Relaxed crystal structures

CaSiTeO6 (P312), relaxed in r2SCAN:
{"group": "P312", "cell": {"a": 4.921, "c": 5.076}, "sites": [["Ca", "1a", 0, 0, 0], ["Si", "1d", "1/3", "2/3", 0.5], ["Te", "1f", "2/3", "1/3", 0.5], ["O", "6l", 0.3658, 0.981, 0.2966]]}

CaCo2O4 (P2/m), relaxed in r2SCAN:
{"group": "P2/m", "cell": {"a": 4.823, "b": 2.93, "c": 5.491, "beta": 107.41}, "sites": [["Co", "1a", 0, 0, 0], ["Co", "1e", 0.5, 0.5, 0], ["Ca", "1f", 0, 0.5, 0.5], ["O", "2m", 0.7285, 0, 0.1912], ["O", "2n", 0.2261, 0.5, 0.1854]]}

CaCo2O4 (P21/m), relaxed in r2SCAN:
{"group": "P2_1/m", "cell": {"a": 4.903, "b": 5.653, "c": 5.593, "beta": 105.93}, "sites": [["Co", "2a", 0, 0, 0], ["Co", "2e", 0.4955, 0.25, 0.9917], ["Ca", "2e", 0.7002, 0.25, 0.5075], ["O", "4f", 0.3948, 0.0032, 0.1909], ["O", "2e", 0.885, 0.25, 0.1767], ["O", "2e", 0.108, 0.25, 0.8142]]}

CaNiCo2O6 (C2/m), relaxed in r2SCAN:
{"group": "C2/m", "cell": {"a": 4.846, "b": 8.383, "c": 5.648, "beta": 106.12}, "sites": [["Ni", "2a", 0, 0, 0], ["Co", "4g", 0, 0.3324, 0], ["Ca", "2d", 0, 0.5, 0.5], ["O", "4i", 0.7252, 0, 0.1794], ["O", "8j", 0.7251, 0.3356, 0.1816]]}

CaCo2GeO6 (C2/m), relaxed in r2SCAN:
{"group": "C2/m", "cell": {"a": 4.916, "b": 8.429, "c": 5.666, "beta": 104.93}, "sites": [["Ge", "2a", 0, 0, 0], ["Co", "4g", 0, 0.3326, 0], ["Ca", "2d", 0, 0.5, 0.5], ["O", "4i", 0.7188, 0, 0.1805], ["O", "8j", 0.722, 0.3362, 0.1818]]}

CaNiCo2O6 (Cm), relaxed in r2SCAN:
{"group": "Cm", "cell": {"a": 4.84, "b": 8.365, "c": 5.733, "beta": 106.66}, "sites": [["Ni", "2a", 0, 0, 0], ["Co", "4b", 0.0056, 0.3328, 0.012], ["Ca", "2a", 0.1756, 0, 0.515], ["O", "2a", 0.3887, 0, 0.1863], ["O", "4b", 0.4025, 0.3376, 0.1877], ["O", "2a", 0.6059, 0, 0.8295], ["O", "4b", 0.6117, 0.3333, 0.828]]}

CaCo2MnO6 (Cm), relaxed in r2SCAN:
{"group": "Cm", "cell": {"a": 4.864, "b": 8.367, "c": 5.81, "beta": 106.84}, "sites": [["Mn", "2a", 0, 0, 0], ["Co", "4b", 0.0086, 0.3327, 0.016], ["Ca", "2a", 0.1838, 0, 0.5192], ["O", "2a", 0.3931, 0, 0.1909], ["O", "4b", 0.4064, 0.3372, 0.1929], ["O", "2a", 0.6049, 0, 0.8312], ["O", "4b", 0.6146, 0.3331, 0.8292]]}

CaNiCo2O6 (P63/m), relaxed in r2SCAN:
{"group": "P6_3/m", "cell": {"a": 4.831, "c": 11.03}, "sites": [["Ca", "2c", "1/3", "2/3", 0.25], ["Co", "4f", "1/3", "2/3", 0.5056], ["Ni", "2b", 0, 0, 0], ["O", "12i", 0.0097, 0.336, 0.0891]]}

CaNiCo2O6 (Pnma), relaxed in r2SCAN:
{"group": "Pnma", "cell": {"a": 8.727, "b": 8.38, "c": 10.51}, "sites": [["Ca", "8d", 0.7585, 0.5545, 0.6671], ["Ni", "4c", 0.4165, 0.25, 0.0998], ["Co", "8d", 0.4159, 0.5879, 0.0949], ["Ni", "4c", 0.4344, 0.25, 0.6116], ["Co", "8d", 0.4407, 0.5849, 0.6075], ["O", "4c", 0.201, 0.25, 0.1566], ["O", "8d", 0.2028, 0.5816, 0.1449], ["O", "4c", 0.1174, 0.25, 0.4701], ["O", "8d", 0.1121, 0.5869, 0.4828], ["O", "4c", 0.5376, 0.25, 0.8022], ["O", "8d", 0.5296, 0.5786, 0.789], ["O", "4c", 0.4163, 0.25, 0.4174], ["O", "8d", 0.4259, 0.5868, 0.4311]]}

CaNiCo2O6 (Cmcm), relaxed in r2SCAN:
{"group": "Cmcm", "cell": {"a": 8.377, "b": 4.843, "c": 10.88}, "sites": [["Ni", "4a", 0, 0, 0], ["Co", "8e", 0.3324, 0, 0], ["Ca", "4c", 0, 0.6631, 0.25], ["O", "8f", 0, 0.3332, 0.0895], ["O", "16h", 0.3358, 0.3335, 0.0906]]}
